Relaxed surfaces of CuAlCl4 (I-4)

Miller indices refer to the conventional cell with roughly a = 5.4 Å, c = 10.1 Å. A slab's termination, or an adsorbate's site, needn't be the most stable one. Unless it was free, the lattice is the bulk crystal's, which may come from another functional.

A (100) slab (5 Al, 20 Cl and 5 Cu atoms), relaxed in r2SCAN+rVV10:
30
Lattice="5.279 0 0 0 10.0409 0 0 0 27.2727" pbc="T T F"
Cl 3.965 3.696 7.035
Cl 1.512 1.183 7.091
Al 2.724 2.559 8.264
Cu 0.325 0.448 8.834
Cl 1.377 3.721 9.506
Cl 3.787 1.299 9.711
Cl 4.077 6.266 9.688
Cl 1.306 8.657 9.716
Cu 2.637 4.968 10.962
Al 0.008 7.478 10.982
Cl 4.017 8.731 12.19
Cl 1.24 6.278 12.273
Cl 1.417 1.267 12.355
Cl 3.926 3.72 12.42
Al 2.639 2.499 13.636
Cu 0 10.01 13.636
Cl 3.862 1.267 14.918
Cl 1.353 3.72 14.853
Cl 4.039 6.278 15
Cl 1.262 8.731 15.083
Cu 2.642 4.968 16.311
Al 5.271 7.478 16.291
Cl 1.492 1.299 17.561
Cl 1.202 6.266 17.584
Cl 3.973 8.657 17.557
Cl 3.902 3.721 17.766
Cu 4.954 0.448 18.439
Al 2.555 2.559 19.008
Cl 3.767 1.183 20.182
Cl 1.314 3.696 20.237

A (112) slab (5 Al, 20 Cl and 5 Cu atoms), relaxed in r2SCAN+rVV10 with the first 12 atoms held:
30
Lattice="6.2561 0 0 0 7.4656 0 0 0 29.0408" pbc="T T F"
Cu 1.802 0 12.217
Al 4.93 1.866 12.217
Cl 2.892 1.914 12.911
Cl 5.938 3.639 12.908
Cl 5.881 0.093 12.984
Cl 2.78 5.552 13.061
Cu 5.83 3.733 15.213
Al 2.702 5.599 15.213
Cl 0.664 5.647 15.907
Cl 3.711 7.372 15.903
Cl 3.654 3.826 15.98
Cl 0.553 1.819 16.057
Cl 1.247 5.578 6.99
Al 1.008 5.651 9.056
Cl 5.171 5.819 9.678
Cu 4.03 3.947 9.875
Cl 1.959 7.401 9.916
Cl 1.805 3.858 10.01
Cl 4.989 1.91 10.061
Cu 3.606 0.019 18.208
Al 0.456 1.854 18.208
Cl 1.532 3.625 18.849
Cl 4.681 1.949 18.886
Cl 1.418 0.104 19.003
Cl 4.493 5.579 19.133
Cu 1.027 4.325 20.884
Al 4.44 5.734 21.302
Cl 5.384 0.003 21.997
Cl 5.387 3.896 21.994
Cl 2.394 5.674 22.023

A (100) slab (7 Al, 28 Cl and 7 Cu atoms), relaxed in r2SCAN+rVV10 with the first 14 atoms held:
42
Lattice="5.279 0 0 0 10.0409 0 0 0 32.5517" pbc="T T F"
Cu 0 0 13.636
Al 2.639 2.51 13.636
Cl 3.859 1.289 14.924
Cl 1.352 3.732 14.856
Cl 4.059 6.309 14.988
Cl 1.287 8.752 15.056
Cu 2.639 5.02 16.276
Al 0 7.531 16.276
Cl 3.992 8.752 17.496
Cl 1.42 1.289 17.628
Cl 1.22 6.309 17.563
Cl 3.927 3.732 17.695
Cu 0 0 18.915
Al 2.639 2.51 18.915
Cl 3.969 3.713 7.038
Cl 1.515 1.2 7.094
Al 2.726 2.578 8.267
Cu 0.328 0.468 8.838
Cl 1.379 3.739 9.508
Cl 3.788 1.317 9.714
Cl 4.08 6.284 9.69
Cl 1.306 8.675 9.719
Cu 2.639 4.987 10.963
Al 0.008 7.496 10.986
Cl 4.019 8.75 12.193
Cl 1.415 1.29 12.348
Cl 1.241 6.293 12.275
Cl 3.925 3.737 12.424
Cl 1.354 3.737 20.128
Cl 3.864 1.29 20.204
Cl 4.038 6.293 20.277
Cl 1.26 8.75 20.359
Cu 2.64 4.987 21.589
Al 5.271 7.496 21.566
Cl 1.491 1.317 22.837
Cl 3.973 8.675 22.833
Cl 1.199 6.284 22.861
Cl 3.9 3.739 23.043
Cu 4.951 0.468 23.713
Al 2.553 2.578 24.285
Cl 3.764 1.2 25.458
Cl 1.31 3.713 25.514
